Relaxed structures from a DFT study of Sn on In's site at the I1 stacking fault on (0001) in InN (P63mc)

They can include metastable forms and reference structures, such as a clean host or a free molecule. Learned potentials proposed many of the starting structures, and made any amorphous part.

A guest at one site (In107N108Sn, charge +1), relaxed in r2SCAN:
216
Lattice="10.6427 -6.1446 0 0 12.2892 0 -1.7738 1.0241 25.7689" pbc="T T T"
N 3.547 0.006 2.145
N 1.781 3.066 2.145
N 5.314 3.066 2.145
N 5.321 -3.073 2.155
N 8.87 -3.075 2.155
N 7.095 -0.002 2.157
N 8.867 3.069 2.155
N 0.001 6.142 2.155
N 3.547 6.143 2.157
N 7.094 6.142 2.155
N 1.774 9.216 2.155
N 0 12.287 2.157
In 5.321 -1.025 2.855
In 8.87 -1.027 2.857
In 0.001 2.046 2.855
In 3.548 2.046 2.867
In 7.094 2.046 2.855
In 1.774 5.118 2.855
In 5.321 5.118 2.855
In 8.868 5.118 2.857
In 0 8.191 2.856
In 3.548 8.192 2.857
In 7.095 8.191 2.856
In 1.774 11.264 2.855
N 5.32 -1.028 5.019
N 8.869 -1.029 5.021
N 0.002 2.045 5.019
N 3.548 2.044 5.026
N 7.094 2.045 5.019
N 1.774 5.114 5.019
N 5.321 5.114 5.019
N 8.869 5.116 5.021
N 0 8.188 5.021
N 3.548 8.188 5.021
N 7.095 8.188 5.021
N 1.776 11.262 5.019
In 8.869 -3.077 5.718
In 3.548 -0.006 5.723
In 7.095 -0.004 5.717
In 1.773 3.068 5.722
In 5.322 3.068 5.723
In 8.869 3.067 5.718
In 0 6.14 5.718
In 3.548 6.139 5.717
In 7.095 6.14 5.718
In 1.774 9.213 5.718
In 5.321 9.213 5.718
In 0.001 12.285 5.717
N 8.869 -3.078 7.885
N 3.547 -0.006 7.888
N 7.095 -0.005 7.884
N 1.774 3.067 7.887
N 5.321 3.067 7.888
N 8.869 3.066 7.884
N 0 6.139 7.885
N 3.548 6.139 7.884
N 7.095 6.139 7.884
N 1.774 9.212 7.884
N 5.321 9.212 7.885
N 0 12.284 7.884
In 5.322 -1.03 8.58
In 8.869 -1.03 8.578
In 0 2.042 8.58
In 3.548 2.043 8.581
In 7.096 2.042 8.58
In 1.774 5.116 8.58
In 5.321 5.116 8.58
In 8.869 5.115 8.578
In 0 8.187 8.578
In 3.548 8.188 8.578
In 7.095 8.187 8.578
In 1.773 11.259 8.58
N 5.322 -1.028 10.749
N 8.869 -1.028 10.748
N 0 2.045 10.749
N 3.547 2.045 10.75
N 7.095 2.044 10.749
N 1.774 5.117 10.749
N 5.321 5.117 10.749
N 8.869 5.117 10.748
N 0 8.189 10.748
N 3.547 8.189 10.748
N 7.095 8.189 10.748
N 1.774 11.261 10.749
In 8.868 -3.076 11.441
In 3.547 -0.004 11.442
In 7.095 -0.004 11.442
In 1.773 3.069 11.443
In 5.321 3.069 11.442
In 8.869 3.069 11.441
In 0 6.141 11.441
In 3.547 6.142 11.442
In 7.095 6.141 11.442
In 1.774 9.213 11.442
In 5.321 9.213 11.441
In -0.001 12.286 11.442
N 5.321 -3.072 13.62
N 8.868 -3.072 13.62
N -0.001 0 13.62
N 3.547 0 13.62
N 7.094 0 13.621
N 1.773 3.072 13.622
N 5.321 3.072 13.62
N 8.869 3.072 13.62
N 0 6.145 13.62
N 3.547 6.145 13.62
N 7.095 6.145 13.621
N 1.773 9.217 13.621
In 8.869 -5.12 14.313
In 3.547 -2.048 14.312
In 7.094 -2.049 14.312
In 1.773 1.023 14.312
In 5.32 1.024 14.313
In 8.869 1.025 14.312
In -0.002 4.097 14.312
In 3.548 4.097 14.312
In 7.095 4.096 14.312
In 1.773 7.168 14.313
In 5.32 7.169 14.312
In -0.001 10.241 14.312
N 8.869 -5.116 16.488
N 3.547 -2.044 16.487
N 7.095 -2.046 16.487
N 1.773 1.027 16.488
N 5.32 1.028 16.489
N 8.869 1.028 16.487
N -0.002 4.101 16.488
N 3.548 4.101 16.488
N 7.094 4.099 16.487
N 1.773 7.171 16.488
N 5.319 7.172 16.487
N -0.001 10.246 16.487
In 5.321 -3.069 17.169
In 8.868 -3.069 17.17
In -0.001 0.003 17.17
In 3.547 0.003 17.17
In 7.095 0.003 17.167
In 1.773 3.076 17.159
In 5.321 3.076 17.17
In 8.868 3.076 17.169
In -0.001 6.149 17.17
In 3.547 6.149 17.17
In 7.094 6.148 17.167
In 1.773 9.221 17.167
N 5.321 -3.068 19.345
N 7.094 0.005 19.342
N 1.773 3.077 19.342
N 8.868 3.077 19.345
N 7.095 6.149 19.342
N 1.773 9.221 19.342
N 8.872 -3.066 19.351
N 0.003 0.007 19.351
N 3.543 0.007 19.351
N 5.317 3.079 19.351
N -0.001 6.145 19.351
N 3.547 6.145 19.351
In 8.866 -5.118 20.026
In 3.546 -2.046 20.026
In 7.093 -2.042 20.026
In 1.773 1.032 20.011
In 5.323 1.027 20.026
In 8.866 1.029 20.026
In 0.002 4.099 20.011
In 3.544 4.099 20.011
In 7.096 4.103 20.026
In 1.773 7.176 20.026
In 5.323 7.174 20.026
In 0 10.243 20.026
N 8.867 -5.118 22.198
N 3.543 -2.034 22.2
N 7.106 -2.047 22.2
N 5.322 1.027 22.198
N 8.876 1.018 22.2
N 1.773 1.1 22.224
N 0.062 4.064 22.224
N 3.484 4.063 22.224
N 7.083 4.098 22.2
N 1.773 7.173 22.198
N 5.313 7.163 22.2
N 0.003 10.256 22.2
In 5.321 -3.069 22.891
In 8.86 -3.082 22.9
In 3.563 0.002 22.9
In 7.098 0.001 22.897
Sn 1.773 3.076 22.894
In 5.329 3.063 22.901
In 8.868 3.076 22.891
In 7.091 6.146 22.897
In 0.006 6.162 22.901
In 3.54 6.162 22.9
In 1.773 9.224 22.897
In -0.016 12.292 22.9
N 1.773 3.073 24.984
N 5.321 -3.071 25.057
N 8.872 -3.073 25.06
N 0 0.004 25.06
N 3.547 0.004 25.06
N 7.096 0 25.061
N 5.318 3.072 25.06
N 8.869 3.073 25.057
N 0.003 6.144 25.06
N 3.544 6.144 25.06
N 7.094 6.145 25.061
N 1.774 9.219 25.061
In 3.548 -2.05 25.761
In 7.093 -2.047 25.761
In 1.773 1.01 25.76
In 5.325 1.022 25.766
In 8.867 1.027 25.761
In -0.013 4.105 25.76
In 3.56 4.105 25.76
In 7.097 4.097 25.761
In 1.773 7.174 25.766
In 5.322 7.172 25.761
In 8.865 7.167 25.765
In -0.001 10.24 25.761

A guest at one site (In107N108Sn, charge +1), relaxed in r2SCAN:
216
Lattice="10.6427 -6.1446 0 0 12.2892 0 -1.7738 1.0241 25.7689" pbc="T T T"
N 0 -0.001 2.076
N 7.095 -0.001 2.149
N 3.547 6.144 2.149
N 5.32 -3.072 2.154
N 8.869 -3.076 2.152
N 3.544 0.001 2.152
N 1.774 3.068 2.152
N 5.322 3.072 2.154
N 8.872 3.073 2.152
N 0 6.143 2.154
N 7.098 6.146 2.152
N 1.771 9.218 2.152
In 7.091 -4.095 2.858
In 1.787 -1.032 2.852
In 5.324 -1.025 2.853
In 8.868 -1.022 2.853
In 3.551 2.05 2.858
In 7.094 2.046 2.853
In 0 2.063 2.852
In 1.775 5.122 2.853
In 5.319 5.12 2.853
In 8.856 5.112 2.852
In 0 8.188 2.858
In 3.549 8.19 2.853
N 7.095 -4.097 5.018
N 1.767 -1.02 5.006
N 5.32 -1.024 5.016
N 8.869 -1.026 5.016
N 0 2.04 5.006
N 3.548 2.048 5.019
N 7.097 2.049 5.016
N 1.774 5.118 5.016
N 5.323 5.121 5.016
N 8.876 5.124 5.006
N 0 8.192 5.018
N 3.546 8.193 5.016
In 5.32 -3.072 5.718
In 8.869 -3.074 5.716
In 0 0 5.728
In 3.547 0 5.716
In 7.095 0 5.717
In 1.774 3.071 5.716
In 5.323 3.073 5.718
In 8.87 3.072 5.716
In 0 6.143 5.718
In 3.548 6.144 5.717
In 7.096 6.145 5.716
In 1.773 9.217 5.716
N 5.321 -3.073 7.882
N 8.871 -3.074 7.88
N 0 0 7.887
N 3.546 -0.001 7.88
N 7.095 0 7.881
N 1.772 3.071 7.88
N 5.321 3.072 7.882
N 8.869 3.074 7.88
N 0 6.145 7.882
N 3.547 6.144 7.881
N 7.097 6.143 7.88
N 1.774 9.219 7.88
In 7.096 -4.097 8.578
In 1.775 -1.025 8.584
In 5.321 -1.024 8.579
In 8.869 -1.025 8.579
In 0 2.049 8.584
In 3.547 2.048 8.578
In 7.095 2.048 8.579
In 1.774 5.12 8.579
In 5.322 5.121 8.579
In 8.868 5.12 8.584
In 0 8.193 8.578
In 3.547 8.193 8.579
N 7.095 -4.096 10.745
N 1.774 -1.024 10.749
N 5.321 -1.024 10.746
N 8.869 -1.025 10.746
N 0 2.048 10.749
N 3.547 2.048 10.745
N 7.096 2.048 10.746
N 1.774 5.12 10.746
N 5.322 5.121 10.746
N 8.869 5.12 10.749
N 0 8.193 10.745
N 3.547 8.193 10.746
In 5.321 -3.072 11.442
In 8.868 -3.072 11.444
In 0 0 11.446
In 3.548 0 11.444
In 7.095 0 11.443
In 1.774 3.072 11.444
In 5.321 3.072 11.442
In 8.869 3.071 11.444
In 0 6.144 11.442
In 3.547 6.144 11.443
In 7.095 6.145 11.444
In 1.773 9.216 11.444
N 5.321 -3.072 13.618
N 8.868 -3.072 13.62
N -0.001 0 13.621
N 3.547 0 13.62
N 7.095 0 13.618
N 1.774 3.072 13.619
N 5.321 3.072 13.618
N 8.869 3.072 13.619
N -0.001 6.144 13.618
N 3.547 6.144 13.618
N 7.095 6.145 13.62
N 1.773 9.217 13.62
In 8.868 -5.12 14.317
In 3.547 -2.048 14.315
In 7.094 -2.048 14.315
In 1.773 1.024 14.316
In 5.321 1.024 14.315
In 8.868 1.024 14.315
In 0 4.096 14.315
In 3.547 4.096 14.315
In 7.095 4.096 14.315
In 1.773 7.168 14.315
In 5.32 7.169 14.315
In -0.001 10.241 14.316
N 8.868 -5.121 16.489
N 3.547 -2.049 16.488
N 7.094 -2.048 16.487
N 1.773 1.024 16.488
N 5.321 1.024 16.487
N 8.868 1.024 16.488
N -0.001 4.096 16.487
N 3.547 4.096 16.488
N 7.095 4.096 16.487
N 1.773 7.168 16.487
N 5.32 7.169 16.487
N -0.001 10.241 16.488
In 5.321 -3.073 17.174
In 8.868 -3.071 17.172
In 0 -0.001 17.172
In 3.547 0 17.173
In 7.094 0 17.172
In 1.773 3.072 17.173
In 5.321 3.072 17.173
In 8.868 3.072 17.173
In 0 6.144 17.173
In 3.547 6.145 17.172
In 7.093 6.144 17.172
In 1.773 9.216 17.172
N 5.321 -3.073 19.35
N 8.868 -3.071 19.349
N 0 -0.001 19.349
N 3.546 0.001 19.348
N 7.094 -0.001 19.348
N 1.772 3.072 19.35
N 5.322 3.072 19.348
N 8.868 3.073 19.35
N 0 6.143 19.348
N 3.548 6.145 19.348
N 7.093 6.144 19.349
N 1.772 9.217 19.348
In 8.868 -5.121 20.02
In 3.546 -2.048 20.028
In 7.094 -2.048 20.031
In 1.774 1.024 20.031
In 5.321 1.024 20.029
In 8.868 1.023 20.028
In 0 4.097 20.031
In 3.548 4.097 20.028
In 7.094 4.096 20.031
In 1.773 7.168 20.03
In 5.32 7.168 20.031
In 0 10.24 20.031
N 8.868 -5.121 22.203
N 7.098 -2.051 22.212
N 3.547 -2.049 22.203
N 1.77 1.022 22.212
N 5.321 1.024 22.206
N 8.868 1.024 22.203
N -0.004 4.094 22.212
N 3.547 4.096 22.203
N 7.095 4.1 22.213
N 1.773 7.168 22.206
N 5.324 7.166 22.212
N -0.001 10.245 22.212
In 5.318 -3.071 22.887
In 8.868 -3.076 22.872
In -0.004 0.001 22.872
In 3.549 -0.002 22.887
In 7.095 0.002 22.887
In 1.776 3.073 22.887
In 5.319 3.072 22.887
In 8.868 3.069 22.887
In -0.001 6.146 22.887
In 3.546 6.142 22.887
In 7.098 6.146 22.872
In 1.776 9.216 22.887
N 5.32 -3.072 25.059
N 8.869 -3.145 25.085
N -0.063 0.036 25.085
N 3.536 0.002 25.061
N 7.099 -0.011 25.061
N 1.775 3.073 25.059
N 5.329 3.081 25.061
N 8.869 3.07 25.059
N -0.004 6.133 25.061
N 3.559 6.146 25.061
N 7.158 6.18 25.085
N 1.766 9.225 25.061
Sn 8.869 -5.121 25.755
In 3.544 -2.047 25.758
In 7.079 -2.048 25.762
In 1.782 1.037 25.761
In 5.321 1.024 25.752
In 0.015 4.097 25.762
In 3.551 4.098 25.758
In 7.102 4.082 25.761
In -1.774 7.164 25.758
In 1.774 7.168 25.752
In 5.313 7.181 25.761
In -0.007 10.227 25.761
